Relaxed crystal structures

NaCoCrF6 (R3), relaxed in r2SCAN+U:
{"group": "R3", "cell": {"a": 5.42, "c": 13.332}, "sites": [["Na", "3a", 0, 0, 0.275], ["Co", "3a", 0, 0, 0.007], ["Cr", "3a", 0, 0, 0.5068], ["F", "9b", 0.255, 0.3504, 0.0892], ["F", "9b", 0.7381, 0.6541, 0.9216]]}

CoMnF6 (P312), relaxed in r2SCAN+U:
{"group": "P312", "cell": {"a": 4.791, "c": 4.509}, "sites": [["Co", "1a", 0, 0, 0], ["Mn", "1d", "1/3", "2/3", 0.5], ["F", "6l", 0.3295, 0.3558, 0.2652]]}
